Relaxed surfaces of Zr2Si3TeIn2 (Cmcm)

Miller indices refer to the conventional cell with roughly a = 3.7 Å, b = 48.7 Å, c = 3.7 Å. A slab's termination, or an adsorbate's site, needn't be the most stable one. Unless it was free, the lattice is the bulk crystal's, which may come from another functional.

A (261) slab (28 In, 42 Si, 14 Te and 28 Zr atoms), relaxed in r2SCAN+rVV10 with the first 42 atoms held:
112
Lattice="8.2302 0 0 -2.484 24.9975 0 0 0 26.1938" pbc="T T F"
Si 6.605 2.245 11.001
Si 4.949 19.645 11.149
Si 2.478 24.203 11.228
In 0.019 8.036 11.329
Te 3.306 16.096 11.274
In 5.777 13.695 11.631
Te 2.49 5.635 11.686
Si 0.834 22.526 11.731
Si 0.847 2.086 11.81
Si -0.809 19.486 11.959
In 0.019 11.726 12.074
Zr 4.962 4.141 12.225
Zr 4.949 24.804 12.191
Zr 5.777 17.263 12.351
Zr 3.306 21.598 12.385
In 2.49 9.678 12.502
Si 3.318 1.918 12.618
Si 1.662 19.318 12.766
Si -0.809 23.876 12.846
In 4.962 7.709 12.946
Te 0.019 15.769 12.891
In 2.49 13.369 13.248
Te 7.433 5.309 13.303
Si 5.777 22.199 13.348
Si 5.79 1.76 13.427
Si 4.134 19.16 13.576
In 4.962 11.399 13.691
Zr 1.675 3.815 13.843
Zr 1.662 24.478 13.809
Zr 2.49 16.937 13.968
Zr 0.019 21.271 14.002
In -0.797 9.352 14.119
Si 0.031 1.591 14.235
Si -1.625 18.992 14.383
Te 4.962 15.443 14.508
Si 4.134 23.55 14.463
In 1.675 7.383 14.563
Te 4.146 4.982 14.92
In -0.797 13.042 14.865
Si 2.503 1.433 15.045
Si 2.49 21.872 14.965
Si 0.847 18.833 15.193
Zr 4.856 22.572 7.714
Si 0.964 24.58 7.726
Te 1.742 16.972 7.787
Zr -0.688 18.498 7.823
Te 0.939 5.762 7.937
Si 3.31 20.367 8.095
Si 3.357 1.894 8.177
In 4.225 10.403 8.159
Si -0.883 23.264 8.292
In 6.716 8.418 8.53
In 4.454 13.6 8.48
Si 7.458 2.381 8.681
Si 5.667 20.23 8.698
Zr 5.688 0.421 9.024
Zr 3.189 4.55 9.087
In 2.995 7.769 9.158
In 1.108 10.122 9.174
In -1.153 12.106 9.189
Zr 4.097 17.994 9.167
Zr 1.693 22.31 9.227
Si -2.458 24.755 9.362
Si 1.486 2.411 9.502
In 1.121 14.291 9.542
Te 6.575 16.451 9.471
Te 5.774 5.562 9.584
Si 0.086 20.072 9.672
Si 4.166 22.971 10.149
Si 4.209 2.3 10.406
Si 2.484 19.839 10.375
Zr 2.508 0.084 10.538
Zr 0.057 4.417 10.523
In 3.034 12.046 10.656
Zr 0.858 17.601 10.705
Zr -1.616 21.983 10.785
In 5.503 9.938 11.026
In 1.949 11.14 15.168
Zr -1.647 24.093 15.408
Zr 6.594 3.477 15.489
In 4.418 9.032 15.538
Zr -0.835 16.661 15.671
Zr 4.944 20.994 15.656
Si 4.968 1.239 15.819
Si 3.242 18.778 15.788
Si 0.801 23.104 16.045
Si 7.365 1.006 16.522
Te 1.678 15.516 16.61
Te 0.877 4.627 16.723
In 6.331 6.787 16.652
Si 5.966 18.667 16.692
Si -0.804 21.321 16.832
Zr 3.355 3.084 17.027
In 0.374 8.972 17.005
In 6.344 10.955 17.02
In 4.457 13.309 17.036
Zr 3.275 23.766 16.967
Zr 4.262 16.527 17.107
Zr 1.764 20.657 17.17
Si 1.785 0.848 17.496
Si -0.006 18.697 17.513
In 2.998 7.478 17.714
In 0.736 12.66 17.663
Si 5.851 22.811 17.902
In 3.227 10.675 18.035
Si 4.095 19.184 18.017
Si 4.142 0.711 18.099
Te 6.513 15.316 18.256
Zr -0.09 2.58 18.371
Te 5.71 4.106 18.407
Si 4.003 21.495 18.468
Zr 0.112 23.504 18.48

A (170) slab (16 In, 24 Si, 8 Te and 16 Zr atoms), relaxed in r2SCAN+rVV10:
64
Lattice="3.6779 0 0 0 27.7008 0 0 0 27.9086" pbc="T T F"
Te 0.919 21.761 6.85
Si 0.919 25.59 7.534
Zr 0.919 0.431 8.277
In 0.919 13.545 8.306
Zr 2.758 23.575 8.26
Si 0.919 3.266 8.457
In 2.758 20.565 9.013
Si 0.919 6.927 9.134
Si 2.758 26.227 9.085
In 2.758 15.931 9.247
Si 2.758 2.083 9.31
In 0.919 18.294 9.814
Zr 2.758 4.882 9.929
Zr 0.919 9.435 9.852
Te 2.758 11.58 10.531
Te 0.919 23.134 10.495
Si 2.758 7.586 10.662
Si 0.919 27.044 10.777
Zr 0.919 2.108 11.365
In 0.919 14.58 11.539
Zr 2.758 25.143 11.691
Si 0.919 5.063 11.905
In 2.758 17.007 12.293
Si 2.758 0.156 12.374
Si 0.919 8.468 12.359
Si 2.758 3.685 12.594
In 0.919 19.59 12.635
Zr 0.919 11.18 12.907
In 2.758 22.034 13.186
Zr 2.758 6.541 13.31
Si 2.758 9.322 13.923
Si 0.919 1.011 13.986
Te 2.758 13.219 13.953
Te 0.919 24.814 13.956
Zr 0.919 3.791 14.598
In 0.919 15.999 14.723
Zr 2.758 26.853 15.002
Si 0.919 6.647 15.315
In 2.758 18.442 15.274
Si 0.919 10.176 15.535
Si 2.758 1.864 15.55
In 0.919 21.026 15.616
Si 2.758 5.269 16.004
Zr 0.919 12.89 16.217
In 2.758 23.453 16.369
Zr 2.758 8.224 16.544
Si 2.758 10.988 17.131
Si 0.919 2.746 17.246
Te 2.758 14.898 17.413
Te 0.919 26.453 17.377
Zr 0.919 5.45 17.98
Zr 2.758 0.898 18.057
In 2.758 19.739 18.095
Si 0.919 8.25 18.599
In 0.919 22.102 18.662
Si 2.758 3.405 18.775
Si 0.919 11.806 18.824
In 0.919 17.468 18.896
Si 2.758 7.067 19.452
Zr 2.758 9.902 19.631
Zr 0.919 14.458 19.648
In 2.758 24.488 19.603
Si 2.758 12.443 20.375
Te 2.758 16.272 21.058
